Relaxed structures: I4mm BaSrTi2O6(110) [perovskite (100)] on Pm-3m SrTiO3(100)

1 cell of BaSrTi2O6(110) on 2 of SrTiO3(100), with [1-1-1] along [011]; the film is strained by −1.1% and −1.6% in the plane and +1.5% along its normal. The learned potential PET-MAD placed the film on the substrate, for up to three pairs of terminations. DFT then relaxed up to 6 Å on each side of the interface, with the rest of the substrate held and the rest of the film rigid, and the same atoms of each slab alone.

The interface (5 Ba, 60 O, 15 Sr and 20 Ti atoms), relaxed in r2SCAN+rVV10:
100
Lattice="3.902 3.902 0 -3.902 3.902 0 0 0 50.4" pbc="T T F"
O 0.046 1.98 6.525
O -1.913 3.937 6.519
O 1.989 3.937 6.519
O 0.046 5.881 6.525
Ti 1.89 1.905 6.613
Ti 1.89 5.806 6.613
Sr -0.035 3.886 8.353
Sr 3.867 3.886 8.353
O -1.932 1.957 8.453
O -1.932 5.859 8.453
Ti 1.908 1.948 10.421
O 0.022 1.952 10.404
O -1.923 3.902 10.404
O 1.979 3.902 10.404
Ti 1.908 5.85 10.421
O 0.022 5.854 10.404
Sr 0 0 12.343
O -1.951 1.951 12.343
O 1.951 1.951 12.343
Sr 0 3.902 12.343
Ti -1.951 1.951 14.294
O 0 1.951 14.294
Ti 1.951 1.951 14.294
O -1.951 3.902 14.294
O 1.951 3.902 14.294
O 0 5.853 14.294
Sr 0 0 16.245
O -1.951 1.951 16.245
O 1.951 1.951 16.245
Sr 0 3.902 16.245
Ti -1.951 1.951 18.196
O 0 1.951 18.196
Ti 1.951 1.951 18.196
O -1.951 3.902 18.196
O 1.951 3.902 18.196
O 0 5.853 18.196
O -1.945 1.947 20.142
Sr -0.01 3.908 20.138
Sr 3.894 3.909 20.137
O -1.947 5.851 20.142
O 0.009 2.029 22.089
Ti 1.928 1.97 22.087
O -2.026 3.897 22.085
O 2.046 3.897 22.089
O 0.009 5.764 22.086
Ti 1.926 5.869 22.087
O -1.943 1.95 24.036
Sr -0.019 3.914 24.042
Sr 3.886 3.916 24.028
O -1.94 5.843 24.036
O 0.009 1.947 25.96
Ti 1.925 1.971 25.977
O -1.909 3.897 25.972
O 1.929 3.897 25.959
O 0.009 5.847 25.962
Ti 1.925 5.871 25.977
Sr -0.019 3.914 27.958
Ba 3.892 3.909 27.962
O 1.953 5.848 27.966
O -1.945 5.858 27.966
O 0.011 1.955 29.943
Ti 1.924 1.959 29.947
O -1.94 3.904 29.935
O 0.011 5.855 29.949
Ti 1.926 5.863 29.947
O 1.967 3.904 29.96
O -1.94 1.968 31.931
Ba -0.011 3.909 31.931
Sr 3.881 3.902 31.931
O -1.952 5.843 31.931
O 0.023 1.956 33.939
Ti 1.915 1.964 33.932
O 1.986 3.901 33.911
O 0.022 5.856 33.926
Ti 1.915 5.866 33.931
O -1.918 3.901 33.952
O 1.962 1.968 35.932
Sr -0.021 3.902 35.932
Ba 3.891 3.909 35.932
O 1.95 5.843 35.932
O 0.022 1.954 37.926
Ti 1.915 1.964 37.932
O -1.916 3.901 37.912
O 0.023 5.858 37.94
Ti 1.915 5.866 37.933
O 1.984 3.901 37.953
O -1.937 1.956 39.904
Ba -0.007 3.908 39.882
Sr 3.882 3.911 39.88
O -1.951 5.847 39.904
O 0.006 1.949 41.93
Ti 1.934 1.957 41.95
O -1.949 3.903 41.925
O 1.959 3.903 41.925
O 0.006 5.86 41.919
Ti 1.934 5.862 41.949
Sr -0.011 3.912 43.609
O -1.952 1.954 43.865
Ba 3.894 3.908 43.893
O -1.938 5.847 43.865

The strained slab of I4mm BaSrTi2O6(110) [perovskite (100)] alone (5 Ba, 30 O, 5 Sr and 10 Ti atoms), relaxed in r2SCAN+rVV10:
50
Lattice="3.902 3.902 0 -3.902 3.902 0 0 0 32" pbc="T T F"
O 1.978 3.855 7.045
O 0.051 1.931 7.052
O -1.891 3.853 7.065
O 0.053 5.795 7.059
Ti -2.007 2.007 7.16
Ti 1.891 2.014 7.159
Sr -0.028 3.925 8.892
Ba -0.012 0.013 8.975
O 1.959 5.843 9.031
O -1.939 5.855 9.029
O 0.022 1.945 11.027
Ti 1.907 1.971 11.04
O -1.929 3.9 11.011
O 1.98 3.9 11.045
O 0.022 5.856 11.029
Ti 1.91 5.875 11.04
O -1.941 1.971 13.002
Ba -0.012 3.911 13.002
Sr 3.88 3.904 13.002
O -1.953 5.846 13.002
O 0.022 1.959 15.01
Ti 1.914 1.967 15.002
O -1.919 3.903 15.023
O 1.984 3.903 14.982
O 0.021 5.859 14.996
Ti 1.914 5.869 15.002
O 1.961 1.971 17.003
Sr -0.022 3.904 17.003
Ba 3.89 3.911 17.003
O 1.949 5.846 17.003
O 0.021 1.957 18.997
Ti 1.914 1.967 19.003
O -1.917 3.903 18.983
O 1.983 3.903 19.024
O 0.022 5.861 19.011
Ti 1.914 5.869 19.003
O -1.938 1.959 20.975
Ba -0.009 3.911 20.953
Sr 3.881 3.914 20.951
O -1.952 5.849 20.974
O 0.005 1.951 23.001
Ti 1.933 1.959 23.02
O -1.95 3.906 22.996
O 1.958 3.906 22.996
O 0.005 5.862 22.989
Ti 1.933 5.864 23.02
Sr -0.012 3.915 24.68
O -1.953 1.957 24.935
O -1.939 5.85 24.936
Ba -0.009 0.009 24.964

The interface (5 Ba, 60 O, 15 Sr and 20 Ti atoms), relaxed in r2SCAN+rVV10:
100
Lattice="3.902 3.902 0 -3.902 3.902 0 0 0 51.2" pbc="T T F"
O 1.948 1.948 6.889
O 1.948 5.85 6.889
Sr -3.898 3.904 7.097
Sr 0.004 3.904 7.097
O -0.001 1.949 8.835
Ti -1.95 1.952 8.789
Ti 1.952 1.952 8.789
O -1.952 3.9 8.834
O 1.95 3.9 8.834
O -0.001 5.851 8.835
O 1.95 1.949 10.8
Sr -3.9 3.903 10.843
Sr 0.002 3.903 10.843
O 1.95 5.851 10.8
Ti -1.951 1.951 12.736
O 0 1.951 12.736
Ti 1.951 1.951 12.736
O -1.951 3.902 12.736
O 1.951 3.902 12.736
O 0 5.853 12.736
Sr 0 0 14.687
O -1.951 1.951 14.687
O 1.951 1.951 14.687
Sr 0 3.902 14.687
Ti -1.951 1.951 16.637
O 0 1.951 16.637
Ti 1.951 1.951 16.637
O -1.951 3.902 16.637
O 1.951 3.902 16.637
O 0 5.853 16.637
Sr 0 0 18.588
O -1.951 1.951 18.588
O 1.951 1.951 18.588
Sr 0 3.902 18.588
O 0.004 2.005 20.534
Ti 1.941 1.959 20.533
O -2.001 3.899 20.536
O 2.011 3.899 20.531
O 0.004 5.793 20.534
Ti 1.941 5.859 20.535
Sr -0.01 3.909 22.475
Sr 3.892 3.909 22.487
O 1.956 5.845 22.481
O -1.946 5.854 22.482
O 0.007 1.918 24.412
Ti 1.933 1.963 24.424
O -1.948 3.898 24.403
O 1.963 3.898 24.414
O 0.007 5.878 24.412
Ti 1.933 5.867 24.427
O -1.946 1.952 26.411
Ba -0.008 3.907 26.408
Sr 3.887 3.912 26.404
O -1.95 5.847 26.412
O 0.01 1.951 28.395
Ti 1.929 1.965 28.392
O -1.94 3.898 28.402
O 1.964 3.898 28.383
O 0.01 5.848 28.392
Ti 1.928 5.865 28.395
Sr -0.021 3.911 30.38
Ba 3.893 3.908 30.379
O 1.951 5.842 30.379
O -1.941 5.86 30.379
O -1.918 3.899 32.341
O 0.021 1.953 32.355
Ti 1.914 1.963 32.361
O 1.982 3.899 32.382
O 0.021 5.857 32.368
Ti 1.914 5.865 32.361
O -1.941 1.967 34.362
Ba -0.013 3.907 34.362
Sr 3.88 3.901 34.362
O -1.953 5.842 34.362
O 1.984 3.899 36.342
O 0.021 1.955 36.369
Ti 1.914 1.963 36.362
O -1.92 3.899 36.383
O 0.021 5.855 36.356
Ti 1.914 5.865 36.362
O 1.961 1.967 38.363
Sr -0.022 3.901 38.363
Ba 3.889 3.907 38.363
O 1.949 5.842 38.363
O 0.028 1.949 40.339
Ti 1.904 1.967 40.32
O -1.916 3.896 40.319
O 0.027 5.845 40.34
Ti 1.902 5.867 40.321
O 1.976 3.896 40.357
O -1.939 1.952 42.331
O -1.943 5.838 42.33
Ba -0.015 3.913 42.381
Sr 3.869 3.923 42.453
Ti 1.891 2.002 44.201
Ti 1.889 5.913 44.204
O 0.057 1.891 44.313
O -1.922 3.854 44.329
O 2.013 3.851 44.307
O 0.057 5.833 44.321

The strained slab of I4mm BaSrTi2O6(110) [perovskite (100)] alone (5 Ba, 30 O, 5 Sr and 10 Ti atoms), relaxed in r2SCAN+rVV10:
50
Lattice="3.902 3.902 0 -3.902 3.902 0 0 0 32" pbc="T T F"
Ba -0.004 3.909 7.03
O -1.944 1.954 7.058
O 1.948 1.953 7.058
Sr -0.004 0.01 7.314
Ti -1.959 1.958 8.977
O 0.003 1.962 9.01
Ti 1.944 1.961 8.976
O -1.944 3.907 9.009
O 1.951 3.906 9.001
O 0.003 5.853 9.001
Ba -0.006 0.008 11.044
O 1.961 1.961 11.018
Sr -0.017 3.913 11.042
O 1.949 5.847 11.017
O 0.022 1.956 12.988
Ti 1.915 1.966 12.994
O -1.917 3.903 12.974
O 1.983 3.903 13.015
O 0.022 5.86 13.002
Ti 1.915 5.869 12.994
O -1.94 1.97 14.995
Ba -0.012 3.911 14.995
Sr 3.88 3.904 14.995
O -1.952 5.845 14.995
O 0.022 1.958 17.003
Ti 1.915 1.966 16.995
O -1.919 3.903 17.016
O 1.985 3.903 16.975
O 0.022 5.858 16.989
Ti 1.915 5.869 16.995
O 1.962 1.97 18.996
Sr -0.021 3.904 18.996
Ba 3.89 3.911 18.996
O 1.949 5.845 18.996
O 0.028 1.952 20.972
Ti 1.905 1.97 20.953
O -1.915 3.899 20.953
O 1.977 3.899 20.991
O 0.028 5.848 20.973
Ti 1.903 5.871 20.954
O -1.938 1.955 22.964
Ba -0.014 3.917 23.014
O -1.942 5.841 22.963
Sr 3.87 3.926 23.086
Ti -2.012 2.014 24.837
Ti 1.892 2.006 24.834
O 0.058 1.894 24.946
O 2.014 3.854 24.94
O -1.921 3.857 24.962
O 0.058 5.837 24.954

The interface (5 Ba, 60 O, 15 Sr and 20 Ti atoms), relaxed in r2SCAN+rVV10:
100
Lattice="3.902 3.902 0 -3.902 3.902 0 0 0 51.2" pbc="T T F"
O 1.948 1.948 6.812
O 1.948 5.85 6.812
Sr -3.898 3.904 7.021
Sr 0.004 3.904 7.021
Ti -1.95 1.952 8.713
Ti 1.952 1.952 8.713
O -0.001 1.949 8.758
O -1.952 3.9 8.757
O 1.95 3.9 8.757
O -0.001 5.851 8.758
O 1.95 1.949 10.724
O 1.95 5.851 10.724
Sr -3.9 3.903 10.766
Sr 0.002 3.903 10.766
Ti -1.951 1.951 12.659
O 0 1.951 12.659
Ti 1.951 1.951 12.659
O -1.951 3.902 12.659
O 1.951 3.902 12.659
O 0 5.853 12.659
Sr 0 0 14.61
O -1.951 1.951 14.61
O 1.951 1.951 14.61
Sr 0 3.902 14.61
Ti -1.951 1.951 16.561
O 0 1.951 16.561
Ti 1.951 1.951 16.561
O -1.951 3.902 16.561
O 1.951 3.902 16.561
O 0 5.853 16.561
Sr 0 0 18.512
O -1.951 1.951 18.512
O 1.951 1.951 18.512
Sr 0 3.902 18.512
O -1.896 3.916 20.437
O 1.903 3.916 20.442
O 0.003 1.913 20.477
Ti -1.955 5.813 20.457
Ti 1.944 5.814 20.454
O 0.003 5.917 20.47
O -1.952 1.99 22.403
O 1.956 1.982 22.407
Sr -0.004 3.835 22.417
Sr 0 7.742 22.419
O 1.952 3.952 24.145
O -1.953 3.954 24.161
Ti -1.951 5.706 24.333
Ti 1.95 5.704 24.324
O -0.001 2.034 24.516
O 0.001 5.933 24.519
O -1.951 2.042 26.33
O 1.951 2.131 26.337
Ti -0.009 2.309 26.527
Ti 0.008 6.21 26.527
O 0.085 0.158 26.676
O -0.087 4.061 26.673
O 0.015 2.146 28.488
Ba 1.949 4.147 28.468
Sr -1.956 4.182 28.48
O -0.007 6.042 28.488
O -1.939 2.179 30.448
O -0.009 0.205 30.48
O 1.964 2.141 30.453
Ti -0.019 2.2 30.474
O 0.037 4.107 30.501
Ti -0.016 6.105 30.473
O 0.003 2.157 32.454
Ba -1.958 4.125 32.454
Sr 1.934 4.118 32.454
O 0.015 6.086 32.454
O 1.977 2.171 34.449
O 0.039 4.117 34.435
O 0.037 0.215 34.475
O -1.924 2.172 34.462
Ti -0.032 2.18 34.455
Ti -0.032 6.082 34.454
O 0.015 2.184 36.455
Sr -1.968 4.118 36.455
Ba 1.944 4.125 36.455
O 0.003 6.059 36.455
O 0.039 0.215 38.435
O -1.925 2.171 38.45
Ti -0.032 2.18 38.455
O 1.978 2.172 38.463
O 0.037 4.117 38.476
Ti -0.032 6.082 38.456
O 0.004 2.161 40.427
Ba -1.954 4.125 40.405
Sr 1.935 4.127 40.403
O 0.018 6.074 40.427
O 0.006 0.217 42.448
O 1.961 2.174 42.442
O 0.012 4.119 42.448
O -1.941 2.165 42.453
Ti -0.013 2.173 42.473
Ti -0.013 6.078 42.472
Sr -1.958 4.128 44.132
O 0.016 2.161 44.388
Ba 1.947 4.124 44.416
O 0.003 6.073 44.388
